Relaxed surfaces of WIrB4 (P-6m2)

Miller indices refer to the conventional cell with roughly a = 2.9 Å, c = 7.6 Å. A slab's termination, or an adsorbate's site, needn't be the most stable one. Unless it was free, the lattice is the bulk crystal's, which may come from another functional.

A (0001) slab (4 B, 1 Ir and 1 W atoms), relaxed in RPBE with the first 3 atoms held:
6
Lattice="2.9765 0 0 -1.4882 2.5777 0 0 0 20.7159" pbc="T T F"
Ir 0 1.718 6.229
B 0 0 7.65
B 0 1.718 8.331
W 0 0 9.849
B 0 1.718 11.57
B 0 0 11.997

A (0001) slab with O added as an adsorbate (12 B, 3 Ir, 1 O and 3 W atoms), relaxed in RPBE with the first 9 atoms held:
19
Lattice="0 5.1554 0 -4.4647 2.5777 0 0 0 20.7159" pbc="T T F"
Ir -2.976 1.718 6.229
Ir 0 1.718 6.229
Ir -1.488 4.296 6.229
B 0 0 7.65
B -1.488 2.578 7.65
B -2.976 5.155 7.65
B -2.976 1.718 8.331
B 0 1.718 8.331
B -1.488 4.296 8.331
W -1.53 2.588 9.849
W 0 5.14 9.821
W -2.935 5.166 9.849
B 0 1.698 11.243
B -2.898 1.726 11.673
B -1.567 4.303 11.673
B 0 4.705 11.983
B -1.353 2.612 12.084
B -3.112 5.189 12.084
O 0 2.047 12.705

A (0001) slab with O added as an adsorbate (12 B, 3 Ir, 1 O and 3 W atoms), relaxed in RPBE with the first 9 atoms held:
19
Lattice="0 5.1554 0 -4.4647 2.5777 0 0 0 20.7159" pbc="T T F"
Ir -2.976 1.718 6.229
Ir 0 1.718 6.229
Ir -1.488 4.296 6.229
B 0 0 7.65
B -1.488 2.578 7.65
B -2.976 5.155 7.65
B -2.976 1.718 8.331
B 0 1.718 8.331
B -1.488 4.296 8.331
W -1.498 2.591 9.837
W -2.966 5.169 9.837
W 0 5.13 9.856
B 0 1.778 11.392
B -2.989 1.74 11.611
B -1.476 4.318 11.611
B -1.639 2.682 11.978
B -2.826 5.26 11.978
B 0 0.063 12.099
O 0 1.3 12.818

A (0001) slab (12 B, 3 Ir and 3 W atoms), relaxed in RPBE with the first 9 atoms held:
18
Lattice="0 5.1554 0 -4.4647 2.5777 0 0 0 20.7159" pbc="T T F"
Ir -2.976 1.718 6.229
Ir 0 1.718 6.229
Ir -1.488 4.296 6.229
B 0 0 7.65
B -1.488 2.578 7.65
B -2.976 5.155 7.65
B -2.976 1.718 8.331
B 0 1.718 8.331
B -1.488 4.296 8.331
W -1.497 2.573 9.805
W -2.968 5.151 9.805
W 0 5.143 9.893
B 0 1.756 11.468
B -2.838 1.68 11.595
B 0 3.509 11.611
B -1.627 4.258 11.595
B -1.452 2.577 12.061
B -3.013 5.155 12.061
